Relaxed structures from a DFT study of these cases:
- MoCl5 adsorbed on a full inhibitor layer of 3-hexyne (bound by hexyne + H* → C6H11*; 2.7 per nm²) on amorphous MoO3 with 4.1 OH per nm² (a model of molybdenum's native oxide)
- the reaction MoCl5 → MoCl4* + Cl* at a full inhibitor layer of 3-hexyne (bound by hexyne + H* → C6H11*; 2.7 per nm²) on amorphous MoO3 with 4.1 OH per nm² (a model of molybdenum's native oxide)
- the reaction O-H* + MoCl5 → O-MoCl4* + HCl at a full inhibitor layer of 3-hexyne (bound by hexyne + H* → C6H11*; 2.7 per nm²) on amorphous MoO3 with 4.1 OH per nm² (a model of molybdenum's native oxide)
- the reaction O-[C6H11]* + MoCl5 → O-MoCl4* + [C6H11]Cl at a full inhibitor layer of 3-hexyne (bound by hexyne + H* → C6H11*; 2.7 per nm²) on amorphous MoO3 with 4.1 OH per nm² (a model of molybdenum's native oxide)
- MoCl5 adsorbed on a full inhibitor layer of 3-hexyne (bound by hexyne + H* → C6H11*; 2.7 per nm²), less one molecule per cell, on amorphous MoO3 with 4.1 OH per nm² (a model of molybdenum's native oxide)
- the reaction MoCl5 → MoCl4* + Cl* at a full inhibitor layer of 3-hexyne (bound by hexyne + H* → C6H11*; 2.7 per nm²), less one molecule per cell, on amorphous MoO3 with 4.1 OH per nm² (a model of molybdenum's native oxide)
- the reaction O-H* + MoCl5 → O-MoCl4* + HCl at a full inhibitor layer of 3-hexyne (bound by hexyne + H* → C6H11*; 2.7 per nm²), less one molecule per cell, on amorphous MoO3 with 4.1 OH per nm² (a model of molybdenum's native oxide)
- the reaction O-[C6H11]* + MoCl5 → O-MoCl4* + [C6H11]Cl at a full inhibitor layer of 3-hexyne (bound by hexyne + H* → C6H11*; 2.7 per nm²), less one molecule per cell, on amorphous MoO3 with 4.1 OH per nm² (a model of molybdenum's native oxide)

They can include metastable forms and reference structures, such as a clean host or a free molecule. Learned potentials proposed many of the starting structures, and made any amorphous part.

A slab (C24Cl5H46Mo25O75, net moment 1 μB), relaxed in r2SCAN+rVV10 with the first 43 atoms held:
175
Lattice="13 0 0 -6.5 11.2583 0 0 0 32.5" pbc="T T F"
O -2.151 4.494 6
O -0.95 9.185 7.229
O 8.567 1.091 7.396
Mo -2.117 4.834 7.626
O -1.539 6.527 7.747
O 6.435 5.624 7.984
O 9.152 5.327 8.115
O -0.499 4.087 8.322
O 10.257 3.019 8.43
O 5.813 8.746 8.506
O 2.169 2.164 8.592
O 3.189 4.625 8.637
Mo -1.074 8.255 8.609
O 0.763 7.199 8.722
Mo 8.963 1.84 8.828
O 2.924 8.847 8.979
O 7.749 3.328 9.081
Mo 7.602 5.463 9.164
O -2.623 8.65 9.317
O 4.824 2.537 9.488
Mo 2.947 3.269 9.6
O 0.022 9.267 9.84
O 9.829 0.616 9.915
O -0.38 1.605 9.937
O 7.693 7.056 9.885
Mo 1.635 8.255 9.87
Mo -0.291 3.282 9.985
O -5.095 9.765 10.029
O 7.378 1.193 10.089
Mo 6.277 8.704 10.109
O -2.503 11.09 10.23
Mo 6.331 2.698 10.397
O 1.331 3.843 10.587
O 6.424 4.612 10.554
O -1.199 6.78 10.633
O 5.244 7.024 10.683
O 5.21 9.742 10.908
Mo -3.538 9.984 10.949
O 9.081 5.018 10.977
O -1.529 3.874 11.064
O 2.178 7.141 11.236
O 3.85 4.557 11.278
O 2.118 9.838 11.312
O 3.032 2.048 11.46
Mo 9.013 0.26 11.625
O 9.055 2.455 11.732
Mo 4.895 5.768 11.885
O -2.699 8.604 11.991
O 5.968 2.44 12.055
Mo 9.645 4.052 12.313
Mo -1.503 7.24 12.251
O 7.231 8.246 12.33
O -4.089 10.879 12.362
O 10.319 0.211 12.661
O 0.163 7.754 12.768
O 7.523 0.51 12.857
O 0.806 1.932 13.002
O 6.109 5.094 13.048
O -2.156 5.78 12.952
Mo 2.702 1.674 13.127
O 3.92 6.692 13.08
Mo 1.959 7.101 13.206
O 11.091 3.158 13.512
O 4.55 0.758 13.617
O 8.568 4.425 13.629
O 1.494 5.619 13.849
O 3.22 3.068 13.911
Mo 6.268 1.19 13.984
Mo 7.127 8.398 14.053
Mo -0.522 2.32 14.266
O -1.826 8.034 14.461
O 2.211 8.235 14.471
O 5.825 9.531 14.464
O 6.537 2.873 14.643
O 6.845 6.799 14.778
O -4.352 8.944 14.786
O 2.143 0.697 14.926
Mo 6.593 4.787 14.913
H 2.853 9.641 14.949
H -2.245 10.708 14.999
O 11.921 0.891 15.115
O 3.322 10.45 15.291
O 6.559 0.253 15.352
O 0.233 3.312 15.4
O 5.108 4.918 15.657
O -2.487 10.336 15.868
H 2.412 5.916 16.028
Mo -2.616 8.238 15.966
O -3.446 6.701 16.214
Mo 4.936 10.289 16.168
O 7.729 4.825 16.296
O -2.048 4.368 16.39
Mo -4.365 11.031 16.45
H -0.084 5.805 16.622
O -6.097 10.604 16.664
O 4.795 8.73 16.777
C 0.625 6.57 16.934
C 2.059 6.167 17.033
O -1.181 8.054 17.078
H 1.914 8.979 17.121
H 5.989 2.61 17.224
Mo 9.545 4.841 17.196
C 0.169 7.804 17.198
H -0.602 2.109 17.31
H 0.435 9.898 17.309
H 2.679 6.994 17.384
H 7.4 7.351 17.391
O -3.884 9.226 17.373
H 1.7 4.084 17.522
C 0.955 8.998 17.644
O 11.027 0.033 17.662
O 2.494 0.875 17.667
H 5.38 1.028 17.715
H 7.868 0.963 17.65
O 8.936 3.157 17.832
H 3.327 4.648 17.903
C 2.272 4.93 17.908
C 5.954 1.895 18.047
C -0.93 1.995 18.336
H 5.99 5.457 18.36
H 4.96 6.882 18.447
C 7.572 7.754 18.386
C 7.367 1.482 18.472
C -4.56 8.758 18.503
C 11.332 0.912 18.637
O -3.045 5.602 18.66
H -0.292 3.946 18.755
H 5.419 2.365 18.875
C 8.201 2.666 18.856
H 1.971 5.111 18.942
C 5.655 6.264 19.017
H -2.21 10.196 19.109
C 1.195 9.043 19.155
H 7.304 0.786 19.311
C -0.519 3.037 19.315
H 1.805 9.91 19.414
H 1.555 2.405 19.506
C 6.838 7.09 19.514
H 1.724 8.148 19.491
H 0.256 9.109 19.709
C -4.172 9.503 19.737
H 4.62 9.629 19.676
H -4.595 10.516 19.692
H 5.111 5.813 19.849
H 9.711 0.444 19.916
H -2.2 8.613 19.894
C -2.657 9.605 19.911
C 10.803 0.5 19.974
H -1.35 3.276 19.988
C 0.703 2.633 20.149
C 8.263 3.242 20.074
H 7.534 6.436 20.058
H 8.876 4.134 20.18
H 6.495 7.833 20.24
Cl -0.424 6.181 20.424
C 4.865 10.402 20.407
H 5.953 10.445 20.496
H -4.622 9.006 20.598
H 11.041 1.274 20.706
H 0.485 1.746 20.748
H 0.983 3.439 20.83
H -2.411 10.076 20.862
H 6.866 1.965 21.073
C 7.588 2.75 21.307
H 4.451 10.103 21.371
H 6.125 4.347 21.468
H 8.341 2.294 21.965
C 6.907 3.885 22.074
H 7.633 4.658 22.335
Cl -2.191 4.202 22.362
Mo -1.315 6.356 22.434
Cl -3.423 7.131 22.579
Cl -0.538 8.52 22.721
H 6.455 3.517 22.995
Cl -0.18 5.764 24.277

A slab (C24Cl5H46Mo25O75, net moment 1 μB), relaxed in r2SCAN+rVV10 with the first 43 atoms held:
175
Lattice="13 0 0 -6.5 11.2583 0 0 0 32.5" pbc="T T F"
O -2.151 4.494 6
O -0.95 9.185 7.229
O 8.567 1.091 7.396
Mo -2.117 4.834 7.626
O -1.539 6.527 7.747
O 6.435 5.624 7.984
O 9.152 5.327 8.115
O -0.499 4.087 8.322
O 10.257 3.019 8.43
O 5.813 8.746 8.506
O 2.169 2.164 8.592
O 3.189 4.625 8.637
Mo -1.074 8.255 8.609
O 0.763 7.199 8.722
Mo 8.963 1.84 8.828
O 2.924 8.847 8.979
O 7.749 3.328 9.081
Mo 7.602 5.463 9.164
O -2.623 8.65 9.317
O 4.824 2.537 9.488
Mo 2.947 3.269 9.6
O 0.022 9.267 9.84
O 9.829 0.616 9.915
O -0.38 1.605 9.937
O 7.693 7.056 9.885
Mo 1.635 8.255 9.87
Mo -0.291 3.282 9.985
O -5.095 9.765 10.029
O 7.378 1.193 10.089
Mo 6.277 8.704 10.109
O -2.503 11.09 10.23
Mo 6.331 2.698 10.397
O 1.331 3.843 10.587
O 6.424 4.612 10.554
O -1.199 6.78 10.633
O 5.244 7.024 10.683
O 5.21 9.742 10.908
Mo -3.538 9.984 10.949
O 9.081 5.018 10.977
O -1.529 3.874 11.064
O 2.178 7.141 11.236
O 3.85 4.557 11.278
O 2.118 9.838 11.312
O 3.033 2.052 11.477
Mo 9.015 0.26 11.63
O 9.055 2.453 11.722
Mo 4.902 5.768 11.885
O -2.709 8.594 11.979
O 5.963 2.439 12.053
Mo 9.648 4.047 12.31
Mo -1.503 7.236 12.253
O 7.174 8.276 12.371
O -4.083 10.867 12.376
O 10.309 0.206 12.682
O 0.161 7.743 12.766
O 7.522 0.514 12.853
O 0.814 1.84 13.04
O 6.126 5.106 13.038
O -2.146 5.768 12.952
Mo 2.717 1.649 13.135
O 3.949 6.728 13.075
Mo 2.018 7.235 13.198
O 11.104 3.117 13.476
O 4.537 0.753 13.613
O 8.577 4.412 13.632
O 3.179 3.051 13.939
Mo 6.261 1.183 13.985
O 1.594 5.864 14.077
Mo 7.052 8.431 14.093
O 2.274 8.563 14.248
Mo -0.498 2.346 14.277
O -1.843 8.044 14.445
O 5.735 9.53 14.508
O 6.524 2.859 14.643
O 6.821 6.813 14.802
O -4.422 9.025 14.834
Mo 6.594 4.787 14.915
H 2.803 9.883 14.981
O 2.199 0.692 15.063
H -2.205 10.643 15.073
O 11.995 0.95 15.234
O 6.54 0.228 15.339
O 0.301 3.439 15.265
O 3.267 10.642 15.432
O 5.094 4.915 15.623
H 0.445 7.049 15.826
Mo -2.677 8.159 15.938
O -2.469 10.259 15.927
O -3.539 6.613 16.076
O -2.058 4.28 16.226
O 7.706 4.778 16.302
H 2.843 7.469 16.282
Mo 4.895 10.443 16.256
H 2.101 5.044 16.51
Mo -4.365 10.889 16.47
O -6.083 10.565 16.678
C 0.802 7.384 16.795
O 4.818 8.896 16.904
Mo 9.604 4.818 17.097
C 2.222 7.134 17.114
H 6.749 2.048 17.211
O -1.393 7.95 17.197
C 2.467 5.643 17.345
O -3.946 9.062 17.349
H 3.533 5.468 17.449
H 6.978 7.717 17.446
H 8.635 0.455 17.558
C -0.107 7.88 17.645
O 11.093 0.202 17.769
Cl 4.028 2.942 17.849
O 8.99 3.166 17.808
O 2.509 0.581 17.878
H 0.582 10.945 17.874
H 2.533 7.696 17.995
C 7.774 0.454 18.225
C 7.084 1.816 18.227
H 5.847 5.515 18.204
H 1.964 5.31 18.252
Cl 0.693 2.908 18.41
C 7.428 7.776 18.434
O -2.869 5.606 18.512
H 4.833 6.929 18.491
C -4.452 8.495 18.53
C 7.97 2.921 18.685
H 6.202 1.772 18.864
H 10.866 2.33 18.927
C 5.534 6.238 18.961
H 3.13 9.38 18.991
C 11.214 0.295 19.11
C 0.069 8.292 19.07
H 8.107 0.194 19.232
H 1.082 8.679 19.19
H -0.608 9.124 19.281
H 5.66 9.677 19.278
Mo 2.599 2.018 19.358
C 6.734 6.992 19.514
H -2.607 8.233 19.459
C 11.055 1.531 19.635
H -3.261 9.839 19.61
H 5.004 5.69 19.743
C -3.531 8.78 19.668
C 7.877 3.631 19.822
C 4.917 10.263 19.83
H 0.582 6.354 19.909
H -1.145 6.683 19.901
H 8.648 4.379 19.997
H 7.436 6.284 19.963
C -0.165 7.137 20.05
C 3.616 9.471 19.962
H 6.414 7.651 20.327
H 3.808 8.466 20.343
Cl 4.397 0.859 20.372
H 5.884 3.146 20.414
Cl 1.239 0.59 20.553
H 2.922 9.971 20.64
H -1.838 4.019 20.738
H 5.338 10.464 20.815
C 6.825 3.461 20.87
Cl 2.761 3.728 20.855
C 11.013 1.88 21.075
H -0.098 7.494 21.079
C -4.002 8.455 21.078
H -0.31 3.256 21.174
H -4.111 7.383 21.239
H 6.634 4.434 21.333
H -4.948 8.944 21.31
H 9.953 1.897 21.366
C -1.382 3.252 21.37
H 7.371 1.469 21.536
H 11.485 1.106 21.686
H -3.26 8.826 21.787
C 7.201 2.459 21.965
H -1.544 3.526 22.413
H 8.109 2.767 22.489
H 6.396 2.373 22.698

A slab (C24H46Mo24O75), relaxed in r2SCAN+rVV10 with the first 43 atoms held:
169
Lattice="13 0 0 -6.5 11.2583 0 0 0 30" pbc="T T F"
O -2.151 4.494 6
O -0.95 9.185 7.229
O 8.567 1.091 7.396
Mo -2.117 4.834 7.626
O -1.539 6.527 7.747
O 6.435 5.624 7.984
O 9.152 5.327 8.115
O -0.499 4.087 8.322
O 10.257 3.019 8.43
O 5.813 8.746 8.506
O 2.169 2.164 8.592
O 3.189 4.625 8.637
Mo -1.074 8.255 8.609
O 0.763 7.199 8.722
Mo 8.963 1.84 8.828
O 2.924 8.847 8.979
O 7.749 3.328 9.081
Mo 7.602 5.463 9.164
O -2.623 8.65 9.317
O 4.824 2.537 9.488
Mo 2.947 3.269 9.6
O 0.022 9.267 9.84
O 9.829 0.616 9.915
O -0.38 1.605 9.937
O 7.693 7.056 9.885
Mo 1.635 8.255 9.87
Mo -0.291 3.282 9.985
O -5.095 9.765 10.029
O 7.378 1.193 10.089
Mo 6.277 8.704 10.109
O -2.503 11.09 10.23
Mo 6.331 2.698 10.397
O 1.331 3.843 10.587
O 6.424 4.612 10.554
O -1.199 6.78 10.633
O 5.244 7.024 10.683
O 5.21 9.742 10.908
Mo -3.538 9.984 10.949
O 9.081 5.018 10.977
O -1.529 3.874 11.064
O 2.178 7.141 11.236
O 3.85 4.557 11.278
O 2.118 9.838 11.312
O 3.038 2.05 11.457
Mo 9.016 0.258 11.623
O 9.062 2.455 11.728
Mo 4.904 5.762 11.883
O -2.69 8.609 11.991
O 5.971 2.443 12.056
Mo 9.646 4.051 12.31
Mo -1.501 7.238 12.251
O 7.225 8.253 12.327
O -4.091 10.887 12.357
O 10.319 0.208 12.663
O 7.525 0.512 12.85
O 0.167 7.724 12.776
O 0.823 1.986 12.996
O -2.163 5.78 12.953
Mo 2.716 1.692 13.13
O 6.107 5.09 13.052
O 3.93 6.697 13.082
Mo 1.986 7.107 13.211
O 11.085 3.167 13.525
O 4.549 0.76 13.609
O 8.56 4.419 13.621
O 3.252 3.09 13.893
O 1.524 5.649 13.913
Mo 6.27 1.184 13.981
Mo 7.118 8.4 14.051
Mo -0.523 2.315 14.252
O 2.206 8.289 14.435
O -1.835 8.044 14.452
O 5.775 9.475 14.469
O 6.55 2.857 14.657
O 6.879 6.793 14.767
O -4.369 8.982 14.785
O 2.15 0.743 14.934
Mo 6.635 4.777 14.917
O 11.931 0.825 15.004
H 2.785 9.666 14.977
H -2.267 10.736 14.982
O 6.549 0.228 15.334
O 3.269 10.473 15.312
O 0.176 3.267 15.446
O 5.153 4.921 15.666
Mo -2.645 8.283 15.939
O -2.498 10.363 15.855
H 0.353 6.541 15.99
Mo 4.9 10.36 16.139
O -3.53 6.755 16.202
O 7.775 4.824 16.282
H 2.099 4.588 16.383
Mo -4.379 11.058 16.454
O -1.982 4.495 16.596
H 2.824 6.948 16.593
O -6.102 10.64 16.633
C 0.742 6.965 16.912
O 4.839 8.843 16.865
O -1.299 8.063 17.14
H 6.75 2.295 17.218
Mo 9.571 5.013 17.287
C 2.109 6.547 17.323
C 2.264 5.023 17.368
H 7.116 7.769 17.376
O -3.896 9.254 17.371
O 11.059 0.209 17.573
C -0.054 7.784 17.618
H 8.589 0.659 17.684
O 2.465 0.88 17.695
H 3.272 4.758 17.692
H 0.505 11.158 17.789
O 8.939 3.36 17.993
H 1.544 4.576 18.054
C 6.992 2.016 18.248
H 11.274 2.529 18.249
H 6.03 5.545 18.15
C 7.658 0.639 18.251
H 4.906 6.89 18.319
H 2.374 6.988 18.288
C 7.472 7.914 18.393
C -4.471 8.719 18.527
O -3.074 5.844 18.732
C 11.419 0.557 18.832
H 6.052 1.987 18.801
C 7.888 3.07 18.815
C 5.628 6.275 18.856
C 0.209 8.398 18.959
H 1.246 8.734 19.001
C 11.47 1.873 19.092
H -0.411 9.292 19.051
H 3.491 9.47 19.052
H 7.885 0.325 19.273
H 5.939 10.026 19.259
C 6.742 7.131 19.45
H -0.509 4.357 19.501
H 5.101 5.722 19.636
H -2.681 8.717 19.613
H -3.533 10.24 19.615
C -3.68 9.158 19.718
C 5.175 10.654 19.735
H 0.758 3.211 19.945
C 7.802 3.67 20.012
H 7.45 6.483 19.977
H -1.094 7.024 20.031
C 3.92 9.818 19.993
H 0.609 6.58 20.07
C -0.081 7.425 20.104
H 8.571 4.402 20.249
H 6.323 7.799 20.208
C -0.201 3.63 20.255
C -1.256 2.532 20.393
H 3.162 10.403 20.518
H 4.156 8.94 20.597
H 5.961 2.809 20.684
H 10.806 2.989 20.738
H 5.594 11.015 20.676
C 6.802 3.381 21.08
H 0.031 7.921 21.071
C -4.236 8.846 21.1
H -0.965 1.807 21.157
H -0.062 4.16 21.199
H -5.231 9.271 21.237
H -4.292 7.774 21.283
H 6.388 4.328 21.449
H 7.805 1.656 21.934
H -3.582 9.28 21.858
C 7.428 2.628 22.259
H 8.269 3.186 22.675
H 6.701 2.467 23.057

A slab (C24H46Mo24O75), relaxed in r2SCAN+rVV10 with the first 43 atoms held:
169
Lattice="13 0 0 -6.5 11.2583 0 0 0 30" pbc="T T F"
O -2.151 4.494 6
O -0.95 9.185 7.229
O 8.567 1.091 7.396
Mo -2.117 4.834 7.626
O -1.539 6.527 7.747
O 6.435 5.624 7.984
O 9.152 5.327 8.115
O -0.499 4.087 8.322
O 10.257 3.019 8.43
O 5.813 8.746 8.506
O 2.169 2.164 8.592
O 3.189 4.625 8.637
Mo -1.074 8.255 8.609
O 0.763 7.199 8.722
Mo 8.963 1.84 8.828
O 2.924 8.847 8.979
O 7.749 3.328 9.081
Mo 7.602 5.463 9.164
O -2.623 8.65 9.317
O 4.824 2.537 9.488
Mo 2.947 3.269 9.6
O 0.022 9.267 9.84
O 9.829 0.616 9.915
O -0.38 1.605 9.937
O 7.693 7.056 9.885
Mo 1.635 8.255 9.87
Mo -0.291 3.282 9.985
O -5.095 9.765 10.029
O 7.378 1.193 10.089
Mo 6.277 8.704 10.109
O -2.503 11.09 10.23
Mo 6.331 2.698 10.397
O 1.331 3.843 10.587
O 6.424 4.612 10.554
O -1.199 6.78 10.633
O 5.244 7.024 10.683
O 5.21 9.742 10.908
Mo -3.538 9.984 10.949
O 9.081 5.018 10.977
O -1.529 3.874 11.064
O 2.178 7.141 11.236
O 3.85 4.557 11.278
O 2.118 9.838 11.312
O 3.006 2.06 11.461
Mo 9.027 0.255 11.622
O 9.069 2.446 11.715
Mo 4.897 5.765 11.893
O -2.698 8.599 11.992
O 5.995 2.451 12.06
Mo 9.643 4.045 12.305
Mo -1.505 7.231 12.252
O -4.107 10.888 12.349
O 7.232 8.258 12.373
O 10.321 0.194 12.672
O 0.16 7.751 12.761
O 7.536 0.502 12.862
O -2.157 5.757 12.941
Mo 2.709 1.692 13.135
O 0.82 1.995 13.079
O 6.094 5.095 13.059
O 3.911 6.694 13.087
Mo 1.965 7.103 13.208
O 4.557 0.791 13.476
O 11.061 3.137 13.529
O 8.541 4.394 13.607
O 1.479 5.625 13.849
Mo 6.237 1.154 13.942
O 3.258 3.079 13.909
Mo 7.172 8.368 14.099
Mo -0.552 2.326 14.303
O -1.833 7.958 14.442
O 2.197 8.246 14.47
O 5.811 9.407 14.57
O 6.547 2.796 14.661
O 6.962 6.747 14.783
O -4.303 8.96 14.814
Mo 6.67 4.724 14.929
O 2.263 0.69 14.96
O 11.956 0.808 15.017
H 2.837 9.609 15.047
O 6.395 0.127 15.298
O 3.322 10.405 15.407
O 0.078 3.308 15.523
H -1.621 10.703 15.649
O 5.179 4.891 15.67
H 2.492 5.794 16.027
Mo -2.585 8.198 15.957
O -2.39 10.241 16.051
O -3.42 6.638 16.239
Mo 4.968 10.327 16.211
O 7.792 4.748 16.277
H -0.011 5.823 16.316
Mo -4.281 10.991 16.462
O -6.015 10.607 16.644
O 10.45 3.836 16.809
C 0.669 6.52 16.801
C 2.072 6.061 17
O -1.138 7.976 17.033
O 4.883 8.868 17.042
H 5.729 1.372 17.197
H 8.065 2.319 17.219
C 0.189 7.701 17.219
H 7.254 7.286 17.261
H 2.694 6.862 17.406
O -3.907 9.1 17.392
H 1.524 4.02 17.495
Mo 9.542 5.059 17.532
O 11.229 0.281 17.59
H 5.692 3.082 17.638
H 1.927 8.848 17.601
O 2.567 0.807 17.708
H 0.421 9.737 17.733
H -0.764 2.508 17.916
H 3.18 4.45 17.931
C 2.153 4.818 17.894
C 6.033 2.095 17.953
C 0.901 8.783 17.971
C 7.553 2.064 18.149
H 4.922 6.531 18.148
H 6.076 5.209 18.302
C 7.461 7.616 18.275
H 7.871 1.049 18.403
C -4.629 8.583 18.45
O -2.394 5.905 18.551
C 11.854 0.646 18.741
C -0.628 1.883 18.797
O 8.484 4.218 18.837
C 5.598 6.028 18.841
H 5.515 1.847 18.881
H 1.825 5.042 18.912
C 7.994 3.007 19.233
H 3.484 9.92 19.231
H -2.195 9.694 19.268
H 5.968 9.984 19.345
C 6.64 6.999 19.378
H -0.542 4.517 19.544
C 0.887 8.532 19.481
H 1.15 2.661 19.599
H 5.006 5.596 19.65
H 1.486 7.653 19.726
C -4.258 9.228 19.748
H -4.563 10.282 19.71
H -0.128 8.354 19.833
C 5.384 10.814 19.761
C 0.12 2.481 19.932
H 6.14 7.785 19.955
H -2.421 8.112 20.022
C -2.758 9.15 20.029
H 1.294 9.387 20.023
H 7.296 6.476 20.085
C 3.985 10.315 20.115
H 7.143 0.79 20.433
C -0.499 3.81 20.373
H 3.372 11.124 20.519
C 7.896 2.788 20.552
H -4.826 8.758 20.551
H -1.521 3.663 20.728
H 5.908 11.162 20.651
H 0.182 1.791 20.776
H 4.033 9.514 20.855
H -2.526 9.589 21
C 7.338 1.557 21.186
H 8.219 3.587 21.214
H 0.085 4.261 21.178
H 5.27 2.217 21.307
H 8.078 1.136 21.876
C 6.053 1.844 21.97
H 5.686 0.941 22.462
H 6.226 2.6 22.738

A slab (C24H46Mo24O75), relaxed in r2SCAN+rVV10 with the first 43 atoms held:
169
Lattice="13 0 0 -6.5 11.2583 0 0 0 30" pbc="T T F"
O -2.151 4.494 6
O -0.95 9.185 7.229
O 8.567 1.091 7.396
Mo -2.117 4.834 7.626
O -1.539 6.527 7.747
O 6.435 5.624 7.984
O 9.152 5.327 8.115
O -0.499 4.087 8.322
O 10.257 3.019 8.43
O 5.813 8.746 8.506
O 2.169 2.164 8.592
O 3.189 4.625 8.637
Mo -1.074 8.255 8.609
O 0.763 7.199 8.722
Mo 8.963 1.84 8.828
O 2.924 8.847 8.979
O 7.749 3.328 9.081
Mo 7.602 5.463 9.164
O -2.623 8.65 9.317
O 4.824 2.537 9.488
Mo 2.947 3.269 9.6
O 0.022 9.267 9.84
O 9.829 0.616 9.915
O -0.38 1.605 9.937
O 7.693 7.056 9.885
Mo 1.635 8.255 9.87
Mo -0.291 3.282 9.985
O -5.095 9.765 10.029
O 7.378 1.193 10.089
Mo 6.277 8.704 10.109
O -2.503 11.09 10.23
Mo 6.331 2.698 10.397
O 1.331 3.843 10.587
O 6.424 4.612 10.554
O -1.199 6.78 10.633
O 5.244 7.024 10.683
O 5.21 9.742 10.908
Mo -3.538 9.984 10.949
O 9.081 5.018 10.977
O -1.529 3.874 11.064
O 2.178 7.141 11.236
O 3.85 4.557 11.278
O 2.118 9.838 11.312
O 3.036 2.049 11.463
Mo 9.019 0.258 11.625
O 9.061 2.453 11.731
Mo 4.897 5.766 11.885
O -2.708 8.596 11.982
O 5.969 2.439 12.055
Mo 9.647 4.051 12.312
Mo -1.505 7.238 12.252
O 7.2 8.253 12.349
O -4.086 10.879 12.365
O 10.32 0.207 12.667
O 7.524 0.51 12.848
O 0.16 7.758 12.769
O -2.152 5.772 12.948
O 0.815 1.938 13.002
Mo 2.708 1.672 13.13
O 6.105 5.085 13.053
O 3.921 6.69 13.079
Mo 1.958 7.106 13.203
O 11.099 3.157 13.512
O 4.551 0.749 13.616
O 8.569 4.418 13.628
O 1.491 5.619 13.836
O 3.232 3.064 13.914
Mo 6.27 1.178 13.981
Mo 7.098 8.397 14.073
Mo -0.513 2.324 14.265
O -1.858 8.024 14.43
O 2.218 8.237 14.468
O 5.785 9.509 14.506
O 6.539 2.857 14.65
O 6.831 6.79 14.787
O -4.382 8.951 14.8
O 2.144 0.707 14.945
Mo 6.588 4.774 14.916
H 2.846 9.66 14.968
H -2.259 10.712 14.989
O 11.935 0.882 15.096
O 6.565 0.226 15.337
O 3.3 10.471 15.325
O 0.238 3.309 15.407
O 5.105 4.896 15.664
Mo -2.625 8.243 15.947
O -2.494 10.335 15.859
H 2.371 5.754 15.998
O -3.465 6.714 16.217
Mo 4.922 10.337 16.193
O -2.036 4.408 16.34
O 7.727 4.819 16.294
H -0.116 5.804 16.489
Mo -4.365 11.032 16.463
O -6.096 10.613 16.678
C 0.603 6.541 16.839
O 4.779 8.803 16.868
C 2.019 6.092 16.976
O -1.171 8.057 17.025
C 0.171 7.771 17.149
H 1.925 8.94 17.134
H 5.972 2.484 17.238
Mo 9.558 4.839 17.17
H 2.67 6.914 17.281
H 7.293 7.451 17.317
O -3.867 9.222 17.387
H 0.458 9.85 17.424
H 7.968 0.941 17.488
H -0.677 2.316 17.459
O 11.045 0.152 17.637
H 1.54 4.075 17.606
H 5.479 0.848 17.681
O 2.498 0.865 17.69
C 0.976 8.921 17.674
O 8.986 3.132 17.767
C 2.157 4.911 17.941
C 6.022 1.73 18.026
H 3.193 4.57 17.972
H 6.056 5.364 18.309
H 4.975 6.756 18.297
C 7.526 7.766 18.331
C 7.476 1.383 18.358
C -0.987 2.091 18.475
C -4.54 8.703 18.493
O -3.031 5.576 18.646
C 11.335 0.951 18.685
C 8.261 2.592 18.777
H 5.505 2.131 18.9
C 5.664 6.182 18.919
H 1.849 5.184 18.954
H -0.474 4.041 19.102
H 7.493 0.636 19.156
C 1.239 8.829 19.178
H -2.014 9.71 19.192
C 6.791 7.068 19.44
H 1.77 7.906 19.419
H 1.511 2.521 19.537
H 4.661 9.562 19.493
H 1.853 9.668 19.511
C -0.6 3.052 19.55
H 5.098 5.742 19.742
H 0.306 8.839 19.744
C -4.063 9.3 19.775
H -4.329 10.365 19.789
H 9.754 0.331 19.948
H -2.251 8.11 19.904
C 10.847 0.399 19.986
C 8.284 3.141 20.004
H 7.5 6.457 20.014
C -2.552 9.158 19.964
H 8.854 4.057 20.135
H 6.386 7.801 20.145
C 0.699 2.638 20.255
H -1.405 3.146 20.285
C 4.94 10.276 20.271
H 6.031 10.323 20.3
H -4.599 8.824 20.598
H 11.092 1.099 20.786
H 0.57 1.682 20.767
H -2.249 9.554 20.935
H 7.098 1.652 20.98
H 0.992 3.387 20.994
H 5.773 3.776 21.04
C 7.589 2.601 21.207
H 4.584 9.892 21.228
C 6.562 3.589 21.769
H 8.332 2.388 21.986
H 7.032 4.547 22.003
H 6.105 3.204 22.682
